Relaxed structures from a DFT study of Si on Al's site at the superlattice intrinsic stacking fault on (111) in Al3Sc (Pm-3m)

They can include metastable forms and reference structures, such as a clean host or a free molecule. Learned potentials proposed many of the starting structures, and made any amorphous part.

A guest at one site (Al89Sc30Si), relaxed in r2SCAN:
120
Lattice="8.6692 -5.0052 0 0 10.0104 0 -2.8897 -1.6684 23.5511" pbc="T T T"
Sc 5.782 -3.333 1.211
Al 1.448 -0.83 1.212
Al 4.337 -0.831 1.21
Al 7.226 -0.83 1.21
Al 0.003 1.672 1.211
Sc 2.892 1.672 1.212
Al 5.782 1.671 1.211
Al 1.448 4.175 1.211
Al 4.337 4.176 1.212
Al 7.227 4.175 1.21
Sc 0.002 6.677 1.212
Al 2.892 6.677 1.212
Al 7.228 -4.168 3.577
Sc 2.892 -1.665 3.578
Al 5.781 -1.663 3.577
Al 1.446 0.838 3.576
Al 4.338 0.837 3.578
Al 7.226 0.837 3.576
Sc 0.001 3.341 3.573
Al 2.892 3.343 3.577
Sc 5.782 3.341 3.574
Al 1.449 5.842 3.579
Al 4.336 5.843 3.576
Al 0.003 8.347 3.578
Al 4.333 -2.495 5.948
Al 7.228 -2.497 5.938
Al 2.892 0.001 5.946
Al 1.447 2.508 5.939
Al 4.339 2.508 5.94
Al 7.226 2.506 5.939
Al 0.003 5.007 5.942
Al 5.781 5.008 5.94
Al 1.45 7.513 5.945
Sc 0.004 0.003 5.953
Sc 5.78 0.003 5.956
Sc 2.892 5.012 5.957
Sc 5.789 -3.333 8.301
Al 1.459 -0.835 8.313
Al 4.324 -0.838 8.322
Al 7.233 -0.832 8.299
Al 0.005 1.686 8.29
Sc 2.894 1.677 8.302
Al 5.782 1.678 8.299
Al 1.444 4.176 8.302
Al 4.345 4.175 8.299
Al 7.218 4.169 8.293
Sc 0.003 6.678 8.303
Al 2.895 6.695 8.319
Al 7.292 -4.205 10.635
Al 5.785 -1.579 10.637
Al 1.356 0.804 10.624
Al 4.414 0.794 10.644
Al 7.164 0.798 10.646
Al 2.896 3.418 10.645
Al 1.524 5.799 10.644
Al 4.268 5.8 10.639
Al -0.014 8.445 10.623
Sc 0.009 3.337 10.666
Sc 5.789 3.339 10.665
Sc 2.858 -1.643 10.756
Al 2.914 -3.478 12.979
Sc 5.777 -3.329 12.956
Al -1.366 -0.766 12.978
Al 4.473 -0.774 12.978
Si 1.263 -0.721 12.983
Al -0.014 1.574 12.979
Sc 2.869 1.606 12.955
Al 5.802 1.589 12.979
Al -1.499 4.236 12.978
Al 1.53 4.202 12.978
Al 4.258 4.197 12.978
Sc 0.049 6.732 12.955
Sc 2.859 -1.647 15.213
Al 4.342 -4.165 15.312
Al -0.01 -1.669 15.332
Al 5.782 -1.67 15.314
Al -1.457 0.845 15.317
Al 4.334 0.838 15.31
Al 1.445 0.85 15.33
Sc 0.005 3.335 15.304
Al 2.895 3.327 15.307
Sc 5.787 3.339 15.305
Al -1.429 5.848 15.305
Al 1.445 5.846 15.31
Al 4.331 -2.494 17.649
Al 5.78 -4.998 17.667
Al 1.453 -2.496 17.657
Sc 0.001 0.006 17.662
Al 2.894 -0.001 17.655
Sc 5.786 0.005 17.656
Al -1.446 2.508 17.669
Al 1.452 2.506 17.67
Al 4.335 2.502 17.666
Al 0.007 5.015 17.664
Sc 2.895 5.007 17.656
Al -1.439 7.51 17.67
Al 2.895 -3.332 20.025
Sc 5.783 -3.331 20.03
Al -1.44 -0.83 20.034
Al 1.45 -0.83 20.027
Al 4.339 -0.83 20.027
Al 0.005 1.672 20.032
Sc 2.895 1.672 20.032
Al 5.784 1.67 20.032
Al -1.443 4.177 20.031
Al 1.451 4.177 20.033
Al 4.338 4.177 20.031
Sc 0.007 6.679 20.033
Al 4.339 -4.166 22.396
Al 0.004 -1.664 22.396
Sc 2.895 -1.664 22.392
Al 5.784 -1.664 22.395
Al -1.441 0.838 22.396
Al 1.449 0.839 22.397
Al 4.339 0.838 22.396
Sc 0.005 3.342 22.396
Al 2.894 3.342 22.396
Sc 5.784 3.341 22.396
Al -1.44 5.844 22.398
Al 1.449 5.844 22.396

A guest at one site (Al89Sc30Si), relaxed in r2SCAN:
120
Lattice="8.6692 -5.0052 0 0 10.0104 0 -2.8897 -1.6684 23.5511" pbc="T T T"
Sc 5.78 -3.332 1.21
Al 1.445 -0.829 1.209
Al 4.336 -0.829 1.208
Al 7.225 -0.828 1.209
Al 0.001 1.673 1.209
Sc 2.89 1.673 1.21
Al 5.78 1.673 1.209
Al 1.446 4.177 1.208
Al 4.335 4.176 1.209
Al 7.225 4.176 1.208
Sc 0.001 6.678 1.208
Al 2.891 6.678 1.209
Al 7.228 -4.168 3.573
Sc 2.892 -1.664 3.569
Al 5.782 -1.662 3.573
Al 1.446 0.838 3.571
Al 4.338 0.838 3.573
Al 7.225 0.838 3.571
Sc 0.002 3.341 3.568
Al 2.892 3.343 3.573
Sc 5.781 3.341 3.57
Al 1.449 5.842 3.572
Al 4.336 5.842 3.572
Al 0.002 8.348 3.573
Al 4.338 -2.499 5.935
Al 7.23 -2.498 5.933
Sc 0.005 0.004 5.947
Al 2.894 0.002 5.934
Sc 5.783 0.004 5.946
Al 1.447 2.507 5.933
Al 4.34 2.507 5.932
Al 7.227 2.507 5.935
Al 0.004 5.007 5.934
Sc 2.893 5.008 5.946
Al 5.784 5.007 5.935
Al 1.451 7.512 5.933
Sc 5.788 -3.334 8.297
Al 1.461 -0.834 8.291
Al 4.332 -0.835 8.292
Al 7.238 -0.833 8.289
Al 0.008 1.682 8.29
Sc 2.897 1.673 8.292
Al 5.786 1.682 8.289
Al 1.443 4.168 8.292
Al 4.35 4.169 8.291
Al 7.225 4.17 8.292
Sc 0.01 6.678 8.296
Al 2.897 6.685 8.289
Al 7.307 -4.208 10.634
Al 5.784 -1.584 10.628
Al 1.393 0.802 10.647
Al 4.405 0.799 10.641
Al 7.161 0.798 10.629
Al 2.897 3.408 10.646
Al 1.522 5.794 10.634
Al 4.269 5.796 10.635
Al 0.009 8.431 10.633
Sc 2.898 -1.671 10.658
Sc 0.004 3.341 10.658
Sc 5.791 3.342 10.658
Al 2.896 -3.414 12.99
Sc 5.783 -3.334 12.958
Al -1.371 -0.792 12.988
Al 1.38 -0.787 12.987
Al 4.429 -0.792 12.973
Al 0.011 1.586 12.984
Al 5.797 1.575 12.974
Sc 2.926 1.654 13.022
Al -1.509 4.215 12.984
Al 1.526 4.212 12.983
Al 4.268 4.213 12.988
Sc 0.004 6.678 12.959
Al 4.345 -4.162 15.322
Al 0.002 -1.673 15.324
Al 5.796 -1.69 15.314
Sc 2.922 -1.61 15.319
Al -1.46 0.828 15.323
Al 1.436 0.849 15.336
Si 4.304 0.856 15.341
Sc 0.002 3.339 15.318
Al 2.876 3.345 15.339
Sc 5.748 3.285 15.319
Al -1.412 5.844 15.312
Al 1.447 5.862 15.323
Sc 5.75 0.023 17.61
Al 5.778 -5 17.668
Al 1.445 -2.494 17.669
Al 4.337 -2.494 17.672
Sc -0.002 0.005 17.665
Al 2.876 0.016 17.687
Al -1.451 2.511 17.674
Al 1.442 2.511 17.677
Al 4.32 2.516 17.689
Al -0.004 5.016 17.673
Sc 2.89 5.015 17.665
Al -1.445 7.511 17.672
Al 2.891 -3.327 20.032
Sc 5.78 -3.329 20.035
Al -1.447 -0.829 20.033
Al 1.442 -0.826 20.036
Al 4.338 -0.824 20.03
Al -0.003 1.675 20.033
Sc 2.888 1.677 20.039
Al 5.779 1.67 20.028
Al -1.454 4.183 20.022
Al 1.443 4.18 20.035
Al 4.333 4.181 20.036
Sc 0.001 6.681 20.035
Al 4.336 -4.163 22.399
Al 0 -1.662 22.397
Sc 2.891 -1.661 22.395
Al 5.78 -1.66 22.393
Al -1.444 0.841 22.396
Al 1.445 0.841 22.399
Al 4.336 0.84 22.396
Sc 0 3.344 22.394
Al 2.89 3.344 22.398
Sc 5.781 3.343 22.395
Al -1.445 5.846 22.395
Al 1.445 5.846 22.396

A guest at one site (Al89Sc30Si), relaxed in r2SCAN:
120
Lattice="8.6692 -5.0052 0 0 10.0104 0 -2.8897 -1.6684 23.5511" pbc="T T T"
Sc 5.779 -3.332 1.208
Al 1.443 -0.828 1.208
Al 4.336 -0.828 1.208
Al 7.224 -0.827 1.207
Al 0 1.673 1.209
Sc 2.89 1.674 1.208
Al 5.779 1.675 1.205
Al 1.444 4.177 1.208
Al 4.335 4.177 1.207
Al 7.223 4.176 1.203
Sc -0.001 6.68 1.207
Al 2.89 6.68 1.209
Al 7.227 -4.167 3.571
Sc 2.891 -1.664 3.568
Al 5.78 -1.661 3.572
Al 1.445 0.839 3.57
Al 4.337 0.838 3.571
Al 7.225 0.839 3.57
Sc 0.001 3.341 3.568
Al 2.89 3.344 3.572
Sc 5.781 3.341 3.565
Al 1.447 5.843 3.571
Al 4.335 5.844 3.57
Al 0.001 8.348 3.571
Al 4.336 -2.497 5.934
Al 7.228 -2.497 5.931
Sc 0.003 0.004 5.945
Al 2.893 0.003 5.933
Sc 5.782 0.004 5.945
Al 1.446 2.508 5.933
Al 4.339 2.508 5.931
Al 7.225 2.508 5.933
Al 0.003 5.008 5.933
Sc 2.892 5.01 5.945
Al 5.782 5.008 5.933
Al 1.448 7.513 5.932
Sc 5.786 -3.332 8.294
Al 1.458 -0.834 8.289
Al 4.332 -0.835 8.291
Al 7.237 -0.834 8.287
Al 0.005 1.681 8.288
Sc 2.896 1.673 8.293
Al 5.786 1.681 8.289
Al 1.442 4.171 8.29
Al 4.347 4.172 8.289
Al 7.221 4.171 8.292
Sc 0.006 6.678 8.294
Al 2.895 6.687 8.289
Al 7.3 -4.209 10.633
Al 5.784 -1.583 10.633
Al 1.379 0.798 10.633
Al 4.412 0.795 10.631
Al 7.16 0.796 10.635
Al 2.893 3.422 10.631
Al 1.52 5.8 10.634
Al 4.268 5.801 10.635
Al 0.004 8.429 10.633
Sc 2.895 -1.665 10.658
Sc 0.004 3.341 10.652
Sc 5.785 3.34 10.658
Al 2.893 -3.42 12.987
Sc 5.782 -3.335 12.963
Al -1.368 -0.786 12.985
Al 1.378 -0.787 12.983
Al 4.416 -0.792 12.983
Al 0.006 1.601 12.989
Al 5.79 1.586 12.985
Sc 2.897 1.67 12.961
Al -1.496 4.208 12.995
Al 1.511 4.208 12.987
Al 4.268 4.215 12.983
Sc 0.005 6.679 12.964
Al 4.345 -4.165 15.332
Al 0.004 -1.672 15.334
Sc 2.892 -1.668 15.321
Al 5.788 -1.678 15.329
Al -1.449 0.844 15.33
Al 1.47 0.834 15.312
Al 4.333 0.84 15.326
Al 2.906 3.323 15.314
Sc 5.783 3.34 15.322
Al -1.428 5.844 15.326
Al 1.439 5.844 15.33
Sc 0.031 3.323 15.388
Al 5.782 -5 17.679
Al 1.447 -2.497 17.681
Al 4.33 -2.511 17.678
Al 2.907 -0.008 17.667
Sc 5.783 0.005 17.665
Sc 0.034 0.059 17.667
Al -1.464 2.512 17.693
Si 1.451 2.506 17.675
Al 4.356 2.502 17.669
Al -0.011 5.026 17.692
Sc 2.862 4.956 17.666
Al -1.434 7.526 17.679
Al 2.89 -3.333 20.028
Sc 5.779 -3.331 20.04
Al -1.443 -0.826 20.029
Al 1.445 -0.824 20.032
Al 4.331 -0.824 20.034
Al -0.012 1.679 20.048
Sc 2.862 1.692 19.985
Al 5.775 1.676 20.032
Al -1.449 4.181 20.037
Al 1.435 4.187 20.05
Al 4.333 4.177 20.032
Sc 0.002 6.682 20.04
Al 4.333 -4.167 22.396
Al 0.002 -1.657 22.394
Sc 2.891 -1.661 22.393
Al 5.777 -1.659 22.396
Al -1.445 0.84 22.398
Al 1.449 0.844 22.392
Al 4.329 0.845 22.385
Sc -0.001 3.345 22.397
Al 2.89 3.341 22.391
Sc 5.781 3.344 22.394
Al -1.447 5.848 22.397
Al 1.446 5.847 22.398

A guest at one site (Al89Sc30Si), relaxed in r2SCAN:
120
Lattice="8.6692 -5.0052 0 0 10.0104 0 -2.8897 -1.6684 23.5511" pbc="T T T"
Sc 5.779 -3.331 1.206
Al 1.443 -0.829 1.209
Al 4.338 -0.826 1.201
Al 7.217 -0.824 1.197
Al -0.003 1.675 1.207
Sc 2.887 1.675 1.208
Al 5.779 1.671 1.202
Al 1.442 4.178 1.206
Al 4.334 4.178 1.209
Al 7.222 4.174 1.204
Sc 0 6.679 1.206
Al 2.891 6.682 1.205
Al 7.226 -4.166 3.57
Sc 2.89 -1.663 3.566
Al 5.779 -1.66 3.567
Al 1.444 0.839 3.57
Al 4.337 0.838 3.569
Al 7.222 0.839 3.565
Sc -0.001 3.343 3.565
Al 2.889 3.344 3.572
Sc 5.78 3.342 3.566
Al 1.446 5.843 3.57
Al 4.335 5.845 3.569
Al -0.001 8.349 3.571
Al 4.335 -2.496 5.932
Al 7.227 -2.497 5.93
Sc 0.001 0.005 5.944
Al 2.891 0.004 5.932
Sc 5.781 0.005 5.942
Al 1.444 2.509 5.932
Al 4.337 2.508 5.93
Al 7.224 2.509 5.932
Al 0.001 5.008 5.931
Sc 2.891 5.01 5.944
Al 5.781 5.009 5.932
Al 1.448 7.514 5.931
Sc 5.784 -3.331 8.292
Al 1.456 -0.833 8.287
Al 4.33 -0.834 8.289
Al 7.235 -0.833 8.287
Al 0.004 1.682 8.287
Sc 2.894 1.674 8.292
Al 5.783 1.682 8.287
Al 1.44 4.172 8.29
Al 4.346 4.173 8.288
Al 7.22 4.172 8.29
Sc 0.005 6.68 8.292
Al 2.894 6.687 8.287
Al 7.298 -4.209 10.633
Al 5.782 -1.584 10.632
Al 1.377 0.798 10.633
Al 4.409 0.797 10.631
Al 7.158 0.797 10.633
Al 2.893 3.423 10.631
Al 1.519 5.801 10.631
Al 4.269 5.803 10.633
Al 0.002 8.428 10.632
Sc 2.894 -1.664 10.654
Sc 0.004 3.34 10.655
Sc 5.783 3.341 10.655
Al 2.895 -3.416 12.983
Sc 5.785 -3.334 12.965
Al -1.369 -0.79 12.985
Al 1.377 -0.789 12.985
Al 4.41 -0.789 12.981
Al 0.005 1.588 12.987
Al 5.786 1.59 12.983
Sc 2.894 1.672 12.961
Al -1.511 4.216 12.985
Al 1.52 4.214 12.981
Al 4.27 4.216 12.985
Sc 0.004 6.677 12.962
Al 4.348 -4.165 15.325
Al 0.004 -1.67 15.333
Sc 2.894 -1.667 15.322
Al 5.785 -1.675 15.328
Al -1.442 0.837 15.339
Al 1.454 0.839 15.33
Al 4.332 0.841 15.326
Sc 0.002 3.339 15.325
Al 2.892 3.328 15.329
Sc 5.782 3.34 15.325
Al -1.431 5.85 15.327
Al 1.441 5.845 15.326
Al 5.789 -5.002 17.683
Al 1.461 -2.507 17.67
Al 4.343 -2.5 17.68
Sc 0.033 -0.011 17.72
Al 2.908 -0.002 17.668
Sc 5.786 0.006 17.668
Al -1.436 2.503 17.685
Al 1.449 2.504 17.684
Al 4.338 2.505 17.689
Al 0.006 5.012 17.687
Sc 2.895 5.008 17.668
Al -1.438 7.513 17.684
Al 2.908 -3.347 20.026
Sc 5.783 -3.331 20.041
Al -1.459 -0.822 20.05
Si 1.444 -0.826 20.038
Al 4.358 -0.834 20.028
Sc 2.863 1.619 20.041
Al -0.01 1.685 20.048
Al 5.784 1.672 20.038
Al -1.435 4.191 20.037
Al 1.449 4.177 20.039
Al 4.329 4.165 20.038
Sc 0.035 6.734 20.042
Sc 2.864 -1.646 22.344
Al 4.331 -4.163 22.396
Al -0.011 -1.655 22.41
Al 5.777 -1.658 22.394
Al -1.445 0.842 22.397
Al 1.435 0.849 22.411
Al 4.336 0.838 22.394
Sc 0.003 3.345 22.397
Al 2.89 3.343 22.389
Sc 5.781 3.342 22.397
Al -1.443 5.847 22.391
Al 1.449 5.847 22.394

A guest at one site (Al89Sc30Si), relaxed in r2SCAN:
120
Lattice="8.6692 -5.0052 0 0 10.0104 0 -2.8897 -1.6684 23.5511" pbc="T T T"
Sc 5.779 -3.33 1.21
Al 1.444 -0.831 1.206
Al 4.335 -0.827 1.2
Al 7.225 -0.827 1.205
Al -0.001 1.672 1.201
Sc 2.888 1.672 1.21
Al 5.766 1.679 1.221
Al 1.44 4.178 1.205
Al 4.332 4.177 1.209
Al 7.213 4.184 1.22
Sc -0.029 6.695 1.156
Al 2.885 6.681 1.206
Al 7.225 -4.166 3.571
Sc 2.889 -1.664 3.564
Al 5.78 -1.658 3.568
Al 1.441 0.836 3.567
Al 4.334 0.838 3.571
Al 7.226 0.841 3.563
Sc -0.001 3.342 3.564
Al 2.886 3.346 3.569
Sc 5.777 3.343 3.566
Al 1.439 5.848 3.559
Al 4.33 5.846 3.568
Al -0.001 8.345 3.565
Al 4.332 -2.496 5.93
Al 7.227 -2.495 5.93
Sc 0 0.005 5.942
Al 2.89 0.002 5.932
Sc 5.78 0.005 5.942
Al 1.443 2.51 5.93
Al 4.336 2.508 5.93
Al 7.224 2.509 5.93
Al 0 5.01 5.928
Sc 2.889 5.011 5.941
Al 5.78 5.009 5.932
Al 1.445 7.514 5.925
Sc 5.783 -3.33 8.291
Al 1.455 -0.832 8.286
Al 4.329 -0.833 8.289
Al 7.235 -0.832 8.286
Al 0.003 1.683 8.286
Sc 2.894 1.675 8.291
Al 5.783 1.683 8.286
Al 1.44 4.172 8.288
Al 4.344 4.173 8.285
Al 7.219 4.172 8.289
Sc 0.004 6.68 8.288
Al 2.893 6.687 8.285
Al 7.298 -4.208 10.631
Al 5.781 -1.581 10.631
Al 1.377 0.798 10.632
Al 4.408 0.797 10.63
Al 7.157 0.799 10.632
Al 2.891 3.424 10.631
Al 1.518 5.803 10.63
Al 4.267 5.804 10.632
Al 0.002 8.429 10.63
Sc 2.893 -1.663 10.653
Sc 0.003 3.342 10.653
Sc 5.782 3.342 10.653
Al 2.894 -3.415 12.982
Sc 5.783 -3.333 12.96
Al -1.37 -0.789 12.98
Al 1.378 -0.788 12.982
Al 4.409 -0.789 12.981
Al 0.005 1.591 12.983
Al 5.784 1.59 12.982
Sc 2.893 1.673 12.962
Al -1.511 4.217 12.984
Al 1.518 4.216 12.982
Al 4.267 4.217 12.982
Sc 0.003 6.679 12.96
Al 4.346 -4.164 15.323
Al 0.003 -1.672 15.326
Sc 2.892 -1.665 15.322
Al 5.783 -1.673 15.326
Al -1.448 0.842 15.327
Al 1.458 0.842 15.327
Al 4.33 0.842 15.328
Sc 0.004 3.339 15.325
Al 2.893 3.331 15.33
Sc 5.781 3.34 15.321
Al -1.433 5.848 15.323
Al 1.441 5.846 15.327
Al 5.783 -5.003 17.683
Al 1.451 -2.497 17.685
Al 4.342 -2.501 17.68
Sc 0.005 0.005 17.671
Al 2.896 0.01 17.686
Sc 5.788 0.003 17.669
Al -1.438 2.504 17.683
Al 1.458 2.502 17.692
Al 4.335 2.503 17.687
Al 0.008 5.01 17.682
Sc 2.895 5.01 17.671
Al -1.437 7.512 17.68
Al 2.897 -3.333 20.047
Sc 5.785 -3.334 20.043
Al -1.439 -0.831 20.049
Al 1.45 -0.827 20.043
Al 4.353 -0.838 20.029
Al 0.011 1.667 20.043
Al 5.799 1.664 20.027
Al -1.438 4.175 20.04
Al 1.456 4.174 20.045
Al 4.337 4.175 20.043
Sc 0.007 6.679 20.043
Sc 2.924 1.656 20.095
Al 4.338 -4.166 22.4
Al 0.003 -1.663 22.399
Al 5.797 -1.676 22.388
Sc 2.924 -1.609 22.399
Al -1.448 0.826 22.4
Al 1.429 0.845 22.412
Si 4.339 0.839 22.398
Sc 0.004 3.342 22.399
Sc 5.753 3.288 22.398
Al 2.878 3.356 22.41
Al -1.423 5.839 22.389
Al 1.457 5.857 22.399
